Relaxed crystal structures

RbAlO2 (Cmce), relaxed in r2SCAN:
{"group": "Cmce", "cell": {"a": 5.689, "b": 11.949, "c": 7.845}, "sites": [["Rb", "8f", 0, 0.3302, 0.0711], ["Al", "8f", 0, 0.0482, 0.1412], ["O", "8f", 0, 0.0957, 0.9241], ["O", "8e", 0.25, 0.0917, 0.25]]}

RbAlO2 (P2/m), relaxed in r2SCAN:
{"group": "P2/m", "cell": {"a": 5.734, "b": 5.656, "c": 8.047, "beta": 95.1}, "sites": [["Rb", "2m", 0.7143, 0, 0.3944], ["Rb", "2n", 0.7358, 0.5, 0.1358], ["Al", "2m", 0.1376, 0, 0.1328], ["Al", "2n", 0.2369, 0.5, 0.3735], ["O", "2m", 0.8227, 0, 0.0834], ["O", "4o", 0.2294, 0.2499, 0.2453], ["O", "1f", 0, 0.5, 0.5], ["O", "1h", 0.5, 0.5, 0.5]]}

CsAlO2 (P2/m), relaxed in r2SCAN:
{"group": "P2/m", "cell": {"a": 5.944, "b": 5.747, "c": 8.313, "beta": 98.13}, "sites": [["Cs", "2m", 0.7117, 0, 0.3847], ["Cs", "2n", 0.7482, 0.5, 0.1289], ["Al", "2m", 0.1246, 0, 0.1399], ["Al", "2n", 0.2297, 0.5, 0.3799], ["O", "2m", 0.8219, 0, 0.0653], ["O", "4o", 0.205, 0.2492, 0.2551], ["O", "1f", 0, 0.5, 0.5], ["O", "1h", 0.5, 0.5, 0.5]]}

Ra3Al2O6 (P-1), relaxed in r2SCAN:
{"group": "P-1", "cell": {"a": 6.466, "b": 8.022, "c": 6.466, "alpha": 51.44, "beta": 60.08, "gamma": 86.43}, "sites": [["Ra", "1e", 0.5, 0.5, 0], ["Ra", "2i", 0.2443, 0.7629, 0.4668], ["Al", "2i", 0.0528, 0.1596, -0.0174], ["O", "2i", 0.8721, 0.8525, 0.3167], ["O", "2i", 0.3195, 0.22, 0.9645], ["O", "2i", 0.8756, 0.3304, -0.0125]]}

Ba3Al2O6 (P-1), relaxed in r2SCAN:
{"group": "P-1", "cell": {"a": 6.323, "b": 7.913, "c": 6.44, "alpha": 50.02, "beta": 60.04, "gamma": 85.84}, "sites": [["Ba", "1e", 0.5, 0.5, 0], ["Ba", "2i", 0.2468, 0.752, 0.4687], ["Al", "2i", 0.0457, 0.1521, 0.0015], ["O", "2i", 0.8742, 0.8328, 0.3236], ["O", "2i", 0.3222, 0.2133, 0.9765], ["O", "2i", 0.8607, 0.32, 0.0226]]}

Ba2Al2O5 (C2/m), relaxed in r2SCAN:
{"group": "C2/m", "cell": {"a": 7.798, "b": 6.991, "c": 5.416, "beta": 96.7}, "sites": [["Ba", "4i", 0.3462, 0, 0.7593], ["Al", "4i", 0.0882, 0, 0.217], ["O", "4i", 0.3097, 0, 0.2794], ["O", "4g", 0, 0.1799, 0], ["O", "2c", 0, 0, 0.5]]}

KAlO2 (Cmce), relaxed in r2SCAN:
{"group": "Cmce", "cell": {"a": 5.61, "b": 11.664, "c": 7.511}, "sites": [["K", "8f", 0, 0.3262, 0.0733], ["Al", "8f", 0, 0.0549, 0.1416], ["O", "8f", 0, 0.0948, 0.9111], ["O", "8e", 0.25, 0.1077, 0.25]]}
